Relaxed structures: P63/mmc InSe(0001) on Pnnm InS(100)

6 cells of InSe(0001) on 2 of InS(100), with [11-20] along [001]; the film is strained by +2.3% and −1.8% in the plane and −0.1% along its normal. The learned potential PET-MAD placed the film on the substrate, for up to three pairs of terminations. DFT then relaxed up to 6 Å on each side of the interface, with the rest of the substrate held and the rest of the film rigid, and the same atoms of each slab alone.

The interface (76 In, 40 S and 36 Se atoms), relaxed in r2SCAN+rVV10:
152
Lattice="3.9544 0 0 0 21.3998 0 0 0 64" pbc="T T F"
S 0.004 6.599 6.852
S 0.004 17.299 6.852
In 1.982 6.918 8.185
In 1.982 17.618 8.185
S 1.981 9.19 9.337
S 1.981 19.89 9.337
In 1.972 4.712 10.05
In 1.972 15.412 10.05
In 0.004 9.355 10.893
In 0.004 20.055 10.893
S 3.949 3.404 11.055
S 3.949 14.104 11.055
S 0.005 6.921 11.712
S 0.005 17.621 11.712
In 3.954 1.146 12.191
In 3.954 11.845 12.191
In 1.982 6.64 13.324
In 1.982 17.34 13.324
S 1.977 1.636 13.753
S 1.977 12.336 13.753
S 1.977 9.064 13.922
S 1.977 19.764 13.922
In 1.977 4.075 14.398
In 1.977 14.775 14.398
In 0 9.425 15.521
In 0 20.125 15.521
S 0 3.714 15.997
S 0 14.414 15.997
S 0 6.986 16.166
S 0 17.686 16.166
In 0 1.275 16.641
In 0 11.975 16.641
In 1.977 6.625 17.765
In 1.977 17.325 17.765
S 1.977 1.636 18.241
S 1.977 12.336 18.241
S 1.977 9.064 18.41
S 1.977 19.764 18.41
In 1.977 4.075 18.885
In 1.977 14.775 18.885
In 0 9.425 20.009
In 0 20.125 20.009
S 0 3.714 20.484
S 0 14.414 20.484
S 0 6.986 20.654
S 0 17.686 20.654
In 0 1.275 21.129
In 0 11.975 21.129
In 1.977 6.625 22.253
In 1.977 17.325 22.253
S 1.977 1.636 22.728
S 1.977 12.336 22.728
S 1.977 9.064 22.897
S 1.977 19.764 22.897
In 1.977 4.075 23.373
In 1.977 14.775 23.373
In 0 9.425 24.497
In 0 20.125 24.497
S 0 3.723 24.952
S 0 14.406 24.95
S 0.003 17.709 25.181
S 0.004 7.037 25.291
In 0.002 1.296 25.613
In 0.001 11.985 25.618
In 1.98 17.195 26.739
In 1.981 6.518 26.85
S 1.979 1.603 27.206
S 1.978 12.285 27.207
S 1.983 19.417 27.913
In 1.979 14.716 28.025
In 1.981 3.998 28.118
S 1.984 8.693 28.138
In 0.007 20.717 28.884
In 0.008 10.061 29
S 0.002 14.603 29.553
S 0.004 3.794 29.659
In 0.005 12.353 30.749
In 0.007 1.487 30.759
S 1.984 1.101 32.074
S 1.982 12.238 32.102
Se 0.067 13.884 34.938
Se 2.045 17.453 34.946
Se 0.065 21.02 34.945
Se 2.05 3.214 34.961
Se 0.074 6.752 34.955
Se 2.052 10.284 34.994
In 0.073 1.972 36.201
In 2.051 5.542 36.226
In 0.075 9.076 36.247
In 2.045 12.662 36.196
In 0.068 16.226 36.207
In 2.043 19.804 36.207
In 0.071 1.964 38.994
In 2.048 5.534 39.006
In 0.071 9.094 39.016
In 2.048 12.665 38.99
In 0.071 16.229 38.998
In 2.048 19.797 38.997
Se 2.048 3.186 40.257
Se 0.071 6.752 40.257
Se 2.048 10.319 40.257
Se 0.071 13.886 40.257
Se 2.048 17.452 40.257
Se 0.071 21.019 40.257
Se 0.072 1.95 43.387
Se 2.05 5.516 43.387
Se 0.072 9.083 43.387
Se 2.05 12.65 43.387
Se 0.072 16.216 43.387
Se 2.05 19.783 43.387
In 2.05 3.173 44.65
In 0.073 6.739 44.65
In 2.05 10.306 44.65
In 0.073 13.873 44.65
In 2.05 17.439 44.65
In 0.073 21.006 44.65
In 2.049 3.165 47.443
In 0.072 6.732 47.443
In 2.049 10.298 47.443
In 0.072 13.865 47.443
In 2.049 17.431 47.443
In 0.072 20.998 47.443
Se 0.072 1.944 48.704
Se 2.05 5.51 48.704
Se 0.072 9.077 48.704
Se 2.05 12.644 48.704
Se 0.072 16.21 48.704
Se 2.05 19.777 48.704
Se 2.048 3.18 51.836
Se 0.07 6.747 51.836
Se 2.048 10.313 51.836
Se 0.07 13.88 51.836
Se 2.048 17.447 51.836
Se 0.07 21.013 51.836
In 0.07 1.957 53.096
In 2.047 5.524 53.096
In 0.07 9.091 53.096
In 2.047 12.657 53.096
In 0.07 16.224 53.096
In 2.047 19.79 53.096
In 0.081 1.968 55.893
In 2.058 5.535 55.893
In 0.081 9.101 55.893
In 2.058 12.668 55.893
In 0.081 16.235 55.893
In 2.058 19.801 55.893
Se 2.058 3.19 57.155
Se 0.08 6.757 57.155
Se 2.058 10.324 57.155
Se 0.08 13.89 57.155
Se 2.058 17.457 57.155
Se 0.08 21.023 57.155

The strained slab of P63/mmc InSe(0001) alone (36 In and 36 Se atoms), relaxed in r2SCAN+rVV10:
72
Lattice="3.9544 0 0 0 21.3998 0 0 0 35.84" pbc="T T F"
Se 2.048 3.196 6.81
Se 0.075 6.763 6.815
Se 2.052 10.331 6.812
Se 0.075 13.897 6.813
Se 2.051 17.462 6.812
Se 0.072 21.03 6.813
In 0.071 1.975 8.077
In 2.05 5.54 8.075
In 0.075 9.109 8.077
In 2.052 12.675 8.076
In 0.073 16.242 8.077
In 2.049 19.808 8.076
In 0.069 1.963 10.872
In 2.046 5.531 10.871
In 0.068 9.097 10.872
In 2.046 12.663 10.872
In 0.069 16.23 10.872
In 2.046 19.796 10.872
Se 2.045 3.187 12.132
Se 0.068 6.754 12.132
Se 2.045 10.32 12.132
Se 0.068 13.887 12.132
Se 2.045 17.454 12.132
Se 0.068 21.02 12.132
Se 0.07 1.951 15.262
Se 2.047 5.518 15.262
Se 0.07 9.085 15.262
Se 2.047 12.651 15.262
Se 0.07 16.218 15.262
Se 2.047 19.785 15.262
In 2.047 3.174 16.525
In 0.07 6.741 16.525
In 2.047 10.307 16.525
In 0.07 13.874 16.525
In 2.047 17.441 16.525
In 0.07 21.007 16.525
In 2.046 3.166 19.318
In 0.069 6.733 19.318
In 2.046 10.3 19.318
In 0.069 13.866 19.318
In 2.046 17.433 19.318
In 0.069 21 19.318
Se 0.07 1.945 20.579
Se 2.047 5.512 20.579
Se 0.07 9.079 20.579
Se 2.047 12.645 20.579
Se 0.07 16.212 20.579
Se 2.047 19.778 20.579
Se 2.045 3.182 23.711
Se 0.068 6.748 23.711
Se 2.045 10.315 23.711
Se 0.068 13.881 23.711
Se 2.045 17.448 23.711
Se 0.068 21.015 23.711
In 0.067 1.959 24.971
In 2.045 5.525 24.971
In 0.067 9.092 24.971
In 2.045 12.659 24.971
In 0.067 16.225 24.971
In 2.045 19.792 24.971
In 0.078 1.969 27.768
In 2.055 5.536 27.768
In 0.078 9.103 27.768
In 2.055 12.669 27.768
In 0.078 16.236 27.768
In 2.055 19.803 27.768
Se 2.055 3.192 29.03
Se 0.077 6.758 29.03
Se 2.055 10.325 29.03
Se 0.077 13.892 29.03
Se 2.055 17.458 29.03
Se 0.077 21.025 29.03
